Relaxed structures from a DFT study of Cr on Ga's site at the threading mixed (a+c) dislocation in GaN (P63mc)

They can include metastable forms and reference structures, such as a clean host or a free molecule. Learned potentials proposed many of the starting structures, and made any amorphous part.

The defect in the dipole's cell (CrGa335N336, net moment 3 μB), relaxed in r2SCAN:
672
Lattice="19.2073 -19.3712 2.4399 18.9034 19.3712 -3.2153 0 0 10.3674" pbc="T T T"
N 16.954 11.999 -1.864
N 21.707 9.216 -1.777
N 20.17 11.986 -1.757
N 23.337 11.996 -1.796
N 15.483 14.849 -1.803
N 18.732 14.77 -1.655
N 21.925 14.763 -1.637
Ga 28.039 7.44 -1.518
Ga 13.676 10.173 -1.549
Ga 26.45 10.159 -1.378
N 20.636 17.536 -1.43
N 17.46 17.572 -1.436
Ga 16.892 10.122 -1.274
Ga 15.339 12.952 -1.312
Ga 24.906 7.426 -1.206
Ga 23.297 10.16 -1.183
Ga 24.939 12.914 -1.189
Ga 26.606 4.72 -1.131
Ga 18.543 7.352 -1.14
Ga 21.752 7.389 -1.087
Ga 20.113 10.134 -1.149
Ga 18.575 12.9 -1.126
Ga 21.775 12.907 -1.09
Ga 17.16 15.7 -0.994
Ga 20.329 4.613 -0.912
Ga 23.502 4.648 -0.939
Ga 20.364 15.672 -0.936
Ga 28.601 2.085 -0.816
Ga 25.457 1.915 -0.694
Ga 19.091 18.451 -0.709
Ga 35.358 0.971 -0.615
Ga 32.226 1.264 -0.607
Ga 19.139 1.822 -0.621
Ga 22.298 1.865 -0.629
Ga 30.318 -0.48 -0.466
N 32.554 4.759 -0.404
Ga 21.058 -0.929 -0.292
Ga 24.219 -0.887 -0.318
Ga 27.36 -0.8 -0.327
N 7.084 4.645 -0.28
Ga 12.852 0.537 -0.127
Ga 34.173 3.784 -0.121
N 10.355 4.58 -0.112
N 8.863 7.403 -0.062
Ga 26.215 -3.624 0.027
Ga 9.886 0.841 0.03
Ga 6.738 0.912 0.038
N 31.309 -4.38 0.132
Ga 3.578 0.919 0.052
N 10.524 10.217 0.101
N 29.548 4.794 0.247
N 12.118 7.331 0.221
Ga 16.792 -3.804 0.316
Ga 29.491 -3.531 0.251
Ga 5.45 3.698 0.263
Ga 8.658 3.667 0.331
Ga 28.026 -6.363 0.36
N 13.716 4.413 0.404
N 27.976 7.467 0.422
N 13.721 10.188 0.424
Ga 7.213 6.474 0.454
Ga 11.928 3.578 0.558
Ga 10.429 6.419 0.64
N 15.326 7.288 0.592
N 26.404 10.182 0.566
Ga 31.274 -6.279 0.732
N 12.203 -4.777 0.721
Ga 31.177 4.058 0.687
N 24.885 7.419 0.74
N 16.915 10.127 0.692
N 15.375 12.973 0.655
Ga 15.397 -6.595 0.829
N 26.584 4.692 0.809
N 18.561 7.333 0.823
N 20.112 10.136 0.808
N 23.275 10.168 0.767
N 18.573 12.918 0.834
N 24.895 12.945 0.76
N 10.642 -7.444 0.877
N 17.126 4.506 0.929
Ga 29.601 6.598 0.868
N 21.754 7.376 0.867
Ga 12.08 9.213 0.868
N 21.75 12.929 0.863
N 33.489 -1.647 1.02
N 20.357 4.582 1.048
N 23.516 4.623 1.012
Ga 13.671 6.293 1.018
N 17.137 15.728 0.966
N 20.327 15.704 1.02
N 28.662 2.008 1.148
Ga 28.015 9.27 1.051
Ga 13.693 12.063 1.077
N 7.55 -7.39 1.23
Ga 13.846 -4.07 1.183
Ga 15.274 9.179 1.191
N 19.048 18.494 1.245
Ga 12.275 -6.59 1.329
N 9.227 -4.669 1.262
Ga 33.134 -3.527 1.26
N 35.375 1.027 1.342
N 32.255 1.347 1.337
N 19.168 1.778 1.338
N 22.332 1.833 1.328
N 25.497 1.875 1.265
Ga 26.495 6.534 1.307
Ga 24.875 9.25 1.336
N 16.012 1.635 1.354
Ga 28.181 3.83 1.388
Ga 16.948 6.402 1.405
Ga 18.507 9.201 1.404
Ga 16.933 11.984 1.353
Ga 23.339 11.993 1.437
Ga 15.452 14.803 1.408
Ga 10.691 -9.248 1.491
N 6.161 -4.609 1.492
N 30.298 -0.497 1.463
Ga 20.185 6.451 1.548
Ga 23.365 6.48 1.516
Ga 21.713 9.226 1.453
Ga 20.157 11.978 1.468
N 11.203 -1.988 1.56
N 24.245 -0.925 1.637
N 27.379 -0.851 1.622
Ga 15.607 3.507 1.59
Ga 18.706 14.745 1.566
Ga 21.905 14.746 1.593
N 8.061 -1.851 1.68
N 14.764 -1.369 1.704
N 17.904 -1.062 1.724
N 21.082 -0.968 1.665
Ga 18.807 3.651 1.746
Ga 25.129 3.733 1.679
Ga 9.164 -6.508 1.774
Ga 10.832 -3.826 1.845
N 4.9 -1.833 1.758
Ga 35.15 -0.857 1.756
N 12.834 0.568 1.803
Ga 21.992 3.697 1.769
N 34.143 3.868 1.812
Ga 17.436 17.533 1.789
Ga 20.608 17.512 1.798
N 23.034 -3.712 1.948
Ga 32.116 -0.566 1.901
N 19.874 -3.754 2.022
N 26.243 -3.668 1.989
N 3.603 0.943 2.006
N 6.763 0.94 1.993
N 9.901 0.882 1.981
Ga 23.971 0.951 2.047
Ga 27.164 1.039 1.984
N 23.076 -14.721 2.124
Ga 7.768 -3.711 2.13
Ga 17.671 0.826 2.106
Ga 20.806 0.908 2.08
Ga 30.384 1.526 2.061
Ga 33.868 2.013 2.134
N 19.907 -14.72 2.192
N 21.623 -6.488 2.19
N 24.819 -6.455 2.174
N 29.512 -3.538 2.198
Ga 14.656 0.574 2.25
N 5.475 3.722 2.221
N 21.633 -11.978 2.27
N 24.832 -11.963 2.253
N 23.271 -9.222 2.262
N 26.49 -9.189 2.322
N 28.061 -6.386 2.326
N 16.771 -3.888 2.253
Ga 4.633 -3.692 2.252
N 8.689 3.701 2.293
N 16.788 -14.658 2.383
N 18.475 -11.97 2.43
N 20.093 -9.248 2.359
N 18.472 -6.544 2.371
Ga 19.556 -1.887 2.441
Ga 22.719 -1.839 2.387
Ga 25.885 -1.785 2.384
Ga 29.058 -1.644 2.373
Ga 12.88 -1.401 2.403
Ga 9.708 -1.004 2.382
Ga 6.525 -0.931 2.449
N 7.236 6.493 2.414
Ga 19.622 -18.452 2.529
Ga 16.392 -2.04 2.533
Ga 3.353 -0.924 2.489
N 11.961 3.599 2.516
N 31.051 3.749 2.508
N 16.933 -9.265 2.615
N 10.464 6.436 2.607
Ga 21.483 -15.682 2.725
N 15.327 -11.949 2.743
N 31.342 -6.283 2.709
Ga 21.494 -4.623 2.691
Ga 24.672 -4.578 2.67
Ga 11.566 1.701 2.713
Ga 2.057 1.849 2.734
Ga 8.39 1.819 2.724
Ga 5.22 1.852 2.711
Ga 18.344 -15.675 2.839
Ga 23.24 -7.367 2.845
N 15.338 -6.567 2.768
Ga 27.931 -4.482 2.799
N 29.538 6.537 2.806
N 12.116 9.205 2.841
Ga 20.066 -12.918 2.941
Ga 23.227 -12.904 2.853
Ga 21.699 -10.151 2.938
Ga 24.878 -10.119 2.912
Ga 26.446 -7.317 2.902
Ga 18.389 -4.688 2.857
Ga 7.104 4.618 2.941
Ga 32.663 4.671 2.856
Ga 28.086 -10.105 3.038
N 13.783 -9.247 3.004
Ga 20.089 -7.411 2.95
N 13.728 -3.787 3
N 13.732 6.302 2.997
N 27.966 9.242 2.993
Ga 18.552 -10.165 3.116
Ga 29.679 -7.262 3.143
Ga 10.362 4.536 3.1
N 13.716 12.074 3.051
Ga 16.939 -12.887 3.174
N 12.199 -11.903 3.188
Ga 16.966 -7.448 3.231
N 33.118 -3.526 3.213
Ga 8.852 7.387 3.154
N 15.304 9.177 3.163
N 12.213 -6.533 3.268
Ga 15.318 -4.728 3.327
N 28.079 3.739 3.33
N 26.439 6.49 3.25
N 24.847 9.234 3.282
Ga 10.489 10.205 3.313
N 16.954 11.997 3.32
Ga 15.408 -10.154 3.44
N 10.635 -9.212 3.432
Ga 31.361 -4.417 3.367
N 16.974 6.381 3.371
Ga 12.079 7.306 3.431
N 18.521 9.197 3.366
N 21.707 9.216 3.406
N 20.17 11.985 3.426
N 23.337 11.996 3.388
N 15.484 14.844 3.38
N 15.536 3.52 3.526
Ga 29.677 4.743 3.489
N 20.174 6.427 3.505
N 23.331 6.448 3.467
N 18.733 14.768 3.528
N 21.925 14.762 3.547
Ga 13.821 -12.82 3.578
N 25.058 3.679 3.625
Ga 13.756 4.422 3.641
Ga 13.676 10.172 3.635
Ga 13.838 -7.452 3.665
N 9.104 -6.466 3.717
N 35.112 -0.815 3.708
N 18.762 3.62 3.704
N 21.938 3.654 3.723
Ga 28.035 7.447 3.667
N 17.46 17.567 3.748
N 10.736 -3.743 3.781
N 32.083 -0.554 3.842
Ga 15.293 7.295 3.803
Ga 26.448 10.162 3.806
N 20.636 17.534 3.754
Ga 12.263 -10.116 3.86
N 27.08 0.974 3.941
Ga 16.892 10.121 3.91
Ga 15.34 12.95 3.871
Ga 12.35 -4.733 3.967
N 20.749 0.858 4.033
N 23.9 0.894 4.001
N 30.31 1.404 4.016
Ga 26.606 4.718 4.049
Ga 18.543 7.352 4.044
Ga 24.905 7.426 3.977
Ga 20.113 10.134 4.035
Ga 23.296 10.16 4.001
Ga 24.939 12.915 3.995
Ga 10.707 -7.422 4.121
N 7.702 -3.661 4.076
N 17.62 0.785 4.055
N 33.864 2.093 4.085
Ga 17.079 4.556 4.142
Ga 21.752 7.389 4.097
Ga 18.575 12.899 4.057
Ga 21.775 12.907 4.093
N 4.582 -3.653 4.203
Ga 33.463 -1.721 4.238
N 14.618 0.546 4.183
Ga 23.501 4.648 4.244
Ga 17.16 15.697 4.189
Ga 20.364 15.671 4.247
N 22.666 -1.892 4.341
N 25.835 -1.843 4.338
N 28.989 -1.731 4.334
N 12.826 -1.329 4.339
N 9.649 -0.953 4.342
Ga 20.329 4.613 4.272
N 19.505 -1.942 4.396
N 3.302 -0.882 4.443
N 6.467 -0.884 4.405
Ga 28.567 2.099 4.41
N 19.644 -18.421 4.484
Ga 7.575 -7.388 4.47
Ga 9.255 -4.694 4.506
N 16.39 -2.118 4.483
Ga 25.451 1.912 4.491
Ga 19.091 18.45 4.473
N 21.444 -4.664 4.643
N 24.644 -4.614 4.63
Ga 35.362 0.974 4.562
Ga 32.246 1.254 4.611
Ga 15.987 1.71 4.576
Ga 19.139 1.821 4.563
Ga 22.297 1.865 4.554
N 21.501 -15.658 4.678
Ga 6.154 -4.624 4.727
Ga 30.312 -0.47 4.725
N 11.503 1.784 4.671
N 2.009 1.89 4.687
N 5.176 1.893 4.665
N 8.35 1.868 4.68
N 18.348 -15.641 4.788
N 23.237 -12.887 4.807
N 23.221 -7.383 4.8
N 18.313 -4.745 4.802
N 27.922 -4.531 4.77
Ga 11.151 -2.075 4.793
N 32.567 4.773 4.791
N 20.059 -12.9 4.89
N 21.686 -10.149 4.889
N 24.884 -10.116 4.871
N 20.046 -7.431 4.898
N 26.451 -7.333 4.867
Ga 8.029 -1.885 4.907
Ga 14.736 -1.287 4.941
Ga 17.884 -1 4.946
Ga 21.058 -0.928 4.892
Ga 24.219 -0.888 4.866
Ga 27.358 -0.799 4.856
N 7.084 4.646 4.904
N 28.11 -10.106 5.004
Ga 4.871 -1.855 4.986
N 16.91 -12.862 5.115
N 18.518 -10.163 5.06
N 29.715 -7.28 5.116
Ga 12.852 0.537 5.056
Ga 34.175 3.784 5.066
N 10.355 4.58 5.071
N 8.864 7.404 5.122
Ga 18.11 -17.505 5.247
N 16.9 -7.477 5.174
Ga 23.01 -3.677 5.175
Ga 26.213 -3.624 5.212
Ga 9.886 0.841 5.213
Ga 3.578 0.92 5.235
Ga 6.739 0.912 5.222
N 15.203 -4.818 5.264
N 31.304 -4.384 5.312
Ga 19.861 -3.714 5.254
N 10.524 10.219 5.285
Ga 19.959 -14.754 5.426
Ga 23.112 -14.748 5.353
N 15.355 -10.169 5.382
Ga 21.624 -6.461 5.422
Ga 24.802 -6.425 5.4
Ga 29.488 -3.531 5.433
Ga 5.45 3.698 5.447
N 29.529 4.804 5.431
N 12.118 7.332 5.405
N 13.756 -12.857 5.52
Ga 21.664 -11.989 5.503
Ga 24.842 -11.972 5.478
Ga 23.278 -9.211 5.492
Ga 26.477 -9.182 5.544
Ga 28.025 -6.363 5.545
Ga 16.793 -3.804 5.5
Ga 8.658 3.667 5.514
Ga 16.86 -14.708 5.624
Ga 20.12 -9.239 5.595
N 13.765 -7.485 5.605
Ga 18.494 -6.515 5.612
N 13.716 4.413 5.587
Ga 7.214 6.474 5.638
N 27.973 7.472 5.607
N 13.721 10.188 5.608
Ga 18.527 -11.988 5.669
Ga 11.928 3.578 5.741
N 12.201 -10.143 5.8
Ga 31.163 4.07 5.838
Ga 10.429 6.419 5.824
N 15.326 7.288 5.776
N 26.403 10.184 5.75
N 15.377 12.971 5.839
Ga 16.982 -9.274 5.856
Ga 31.273 -6.278 5.914
N 12.203 -4.776 5.905
N 24.88 7.424 5.923
N 16.915 10.126 5.876
N 24.894 12.946 5.944
Ga 15.394 -11.983 5.984
Ga 15.397 -6.594 6.013
N 26.566 4.704 5.989
N 18.56 7.333 6.007
N 20.112 10.137 5.992
N 23.273 10.17 5.951
N 18.573 12.918 6.017
N 21.75 12.93 6.047
N 10.642 -7.441 6.061
N 17.124 4.506 6.113
Ga 29.598 6.604 6.053
N 21.752 7.377 6.051
Ga 12.08 9.214 6.052
Ga 13.841 -9.276 6.248
N 33.477 -1.655 6.199
N 20.354 4.582 6.232
N 23.508 4.625 6.195
Ga 13.671 6.294 6.202
Ga 28.015 9.274 6.236
N 17.139 15.727 6.15
N 20.328 15.704 6.204
N 28.575 2.024 6.346
Ga 13.694 12.063 6.26
Ga 12.267 -11.941 6.43
N 7.55 -7.388 6.413
N 9.226 -4.668 6.446
Ga 13.846 -4.068 6.367
Ga 33.136 -3.531 6.442
N 25.466 1.877 6.448
Ga 15.274 9.179 6.375
N 19.049 18.494 6.428
Ga 12.275 -6.589 6.512
N 35.411 1.018 6.517
N 16.01 1.635 6.538
N 19.163 1.779 6.522
N 22.32 1.833 6.511
Ga 26.489 6.541 6.49
Ga 24.873 9.253 6.52
Ga 16.934 11.983 6.537
N 32.34 1.302 6.558
Ga 28.154 3.84 6.581
Ga 16.948 6.402 6.589
Ga 18.507 9.201 6.588
Ga 21.713 9.227 6.636
Ga 23.339 11.994 6.621
Ga 15.457 14.8 6.593
Ga 10.69 -9.244 6.674
N 6.161 -4.608 6.675
N 11.203 -1.988 6.744
N 30.286 -0.425 6.655
Ga 20.183 6.452 6.732
Ga 23.362 6.482 6.7
Ga 20.157 11.978 6.652
Ga 18.708 14.745 6.75
N 21.08 -0.968 6.849
N 24.24 -0.925 6.821
N 27.366 -0.845 6.803
Ga 15.605 3.508 6.773
Ga 21.906 14.747 6.776
N 8.061 -1.851 6.864
N 4.9 -1.833 6.942
N 14.764 -1.369 6.888
N 17.903 -1.062 6.908
Ga 35.146 -0.86 6.933
Ga 18.805 3.651 6.93
Ga 25.118 3.735 6.862
Ga 9.164 -6.507 6.957
Ga 10.831 -3.826 7.029
N 12.834 0.568 6.986
Ga 21.987 3.698 6.953
N 34.153 3.857 6.997
Ga 17.437 17.534 6.971
Ga 20.608 17.512 6.981
N 23.033 -3.713 7.131
Ga 32.107 -0.569 7.108
N 18.063 -17.455 7.198
N 19.874 -3.755 7.205
N 26.241 -3.667 7.173
N 3.607 0.942 7.19
N 6.764 0.94 7.176
N 9.901 0.882 7.165
Ga 23.955 0.951 7.232
Ga 27.134 1.044 7.17
Cr 30.438 1.595 7.161
N 23.076 -14.721 7.307
Ga 7.768 -3.71 7.314
Ga 17.668 0.826 7.29
Ga 20.8 0.908 7.264
Ga 33.924 1.999 7.327
N 19.907 -14.719 7.376
N 24.832 -11.962 7.437
N 23.272 -9.222 7.446
N 21.624 -6.488 7.374
N 24.819 -6.454 7.357
N 16.771 -3.888 7.437
Ga 4.633 -3.692 7.435
N 29.51 -3.509 7.374
Ga 14.655 0.574 7.433
N 5.476 3.722 7.405
N 21.634 -11.978 7.454
N 20.094 -9.248 7.542
N 26.491 -9.186 7.506
N 28.064 -6.377 7.511
N 8.689 3.701 7.477
N 16.788 -14.658 7.567
N 18.476 -11.97 7.613
N 18.472 -6.544 7.555
Ga 19.555 -1.888 7.625
Ga 22.716 -1.841 7.57
Ga 25.881 -1.785 7.568
Ga 29.051 -1.61 7.551
Ga 12.879 -1.401 7.587
Ga 9.708 -1.004 7.566
Ga 6.525 -0.931 7.633
N 7.236 6.493 7.598
Ga 19.623 -18.451 7.711
Ga 16.391 -2.041 7.716
Ga 3.353 -0.924 7.672
N 11.961 3.599 7.7
N 31.04 3.684 7.656
N 16.934 -9.264 7.799
N 10.465 6.436 7.791
Ga 21.484 -15.682 7.908
N 15.33 -11.946 7.928
N 31.343 -6.279 7.893
Ga 21.493 -4.623 7.875
Ga 24.672 -4.579 7.854
Ga 11.566 1.701 7.897
Ga 2.062 1.848 7.918
Ga 8.391 1.819 7.908
Ga 5.222 1.852 7.895
Ga 18.345 -15.675 8.023
Ga 23.228 -12.903 8.037
Ga 23.241 -7.367 8.029
N 15.339 -6.567 7.952
Ga 18.389 -4.689 8.041
Ga 27.936 -4.468 7.98
Ga 32.655 4.633 8.026
N 29.545 6.521 7.991
N 12.116 9.206 8.025
Ga 20.066 -12.918 8.125
Ga 21.7 -10.151 8.122
Ga 24.879 -10.118 8.096
Ga 20.09 -7.412 8.134
Ga 26.449 -7.312 8.085
Ga 7.105 4.618 8.125
Ga 28.087 -10.104 8.221
N 13.784 -9.246 8.188
N 13.728 -3.787 8.185
N 13.733 6.303 8.18
N 27.969 9.236 8.177
N 13.716 12.075 8.234
Ga 18.553 -10.165 8.299
Ga 29.679 -7.259 8.326
Ga 10.362 4.536 8.284
Ga 8.853 7.387 8.338
N 15.304 9.177 8.347
Ga 16.939 -12.887 8.357
N 12.199 -11.901 8.372
Ga 16.967 -7.447 8.416
N 33.127 -3.53 8.397
N 26.439 6.49 8.434
N 12.213 -6.533 8.452
Ga 15.318 -4.728 8.51
N 28.078 3.746 8.524
N 18.521 9.197 8.55
N 24.848 9.234 8.466
Ga 10.489 10.205 8.496
Ga 15.41 -10.153 8.625
N 10.635 -9.211 8.616
Ga 31.374 -4.416 8.557
N 16.974 6.381 8.555
Ga 12.079 7.306 8.614
N 15.536 3.52 8.71
Ga 29.685 4.725 8.674
N 20.174 6.427 8.689
N 23.331 6.449 8.651
Ga 13.824 -12.813 8.768
Ga 13.838 -7.452 8.848
N 25.059 3.681 8.809
Ga 13.756 4.423 8.825
N 9.105 -6.466 8.901
N 35.114 -0.815 8.887
N 18.762 3.62 8.888
N 21.939 3.654 8.907
Ga 12.263 -10.114 9.043
N 10.737 -3.742 8.964
N 32.085 -0.576 9.037
Ga 15.293 7.295 8.987
N 27.084 0.979 9.134
N 30.326 1.39 9.13
Ga 12.35 -4.733 9.151
N 17.62 0.785 9.239
N 20.75 0.858 9.218
N 23.903 0.897 9.188
Ga 10.707 -7.421 9.305
N 7.702 -3.661 9.26
N 33.868 2.09 9.271
Ga 17.08 4.556 9.326
N 4.582 -3.653 9.387
Ga 33.474 -1.727 9.423
N 14.618 0.546 9.366
N 22.666 -1.892 9.525
N 25.835 -1.842 9.523
N 28.982 -1.727 9.507
N 12.826 -1.328 9.523
N 9.649 -0.952 9.526
N 19.505 -1.942 9.579
N 3.302 -0.881 9.627
N 6.467 -0.884 9.589
N 19.656 -18.423 9.666
Ga 7.575 -7.387 9.654
Ga 9.255 -4.693 9.689
N 16.39 -2.119 9.667
N 21.444 -4.664 9.827
N 24.645 -4.614 9.814
Ga 15.987 1.71 9.76
N 5.176 1.893 9.849
N 21.503 -15.658 9.862
Ga 6.154 -4.623 9.911
N 11.503 1.784 9.855
N 2.009 1.89 9.871
N 8.35 1.868 9.864
N 18.352 -15.642 9.972
N 23.237 -12.887 9.991
N 23.221 -7.383 9.984
N 26.452 -7.332 10.05
N 18.313 -4.746 9.986
N 27.926 -4.529 9.952
Ga 11.151 -2.074 9.977
N 20.059 -12.9 10.074
N 21.685 -10.149 10.073
N 24.885 -10.116 10.054
N 20.046 -7.431 10.081
Ga 8.029 -1.884 10.091
Ga 14.736 -1.287 10.125
Ga 17.883 -1 10.13
N 18.517 -10.164 10.244
N 28.111 -10.105 10.187
Ga 4.871 -1.854 10.17
N 16.91 -12.864 10.298
N 29.716 -7.278 10.3
Ga 18.128 -17.508 10.432
N 16.899 -7.48 10.359
N 15.202 -4.819 10.448
Ga 19.861 -3.714 10.438
Ga 23.011 -3.677 10.358
Ga 23.113 -14.748 10.536
Ga 19.962 -14.754 10.61
N 15.352 -10.178 10.567
Ga 21.624 -6.462 10.606
Ga 24.802 -6.425 10.584
N 13.75 -12.882 10.708
Ga 21.664 -11.988 10.687
Ga 24.843 -11.971 10.662
Ga 23.278 -9.211 10.675
Ga 26.477 -9.182 10.727
Ga 16.865 -14.708 10.808
Ga 20.12 -9.24 10.779
N 13.764 -7.488 10.789
Ga 18.493 -6.516 10.795
Ga 18.526 -11.989 10.852
N 12.201 -10.15 10.983
Ga 16.979 -9.278 11.04
Ga 15.389 -11.994 11.169
Ga 13.841 -9.28 11.431
Ga 12.269 -11.948 11.615
N 18.062 -17.457 12.385
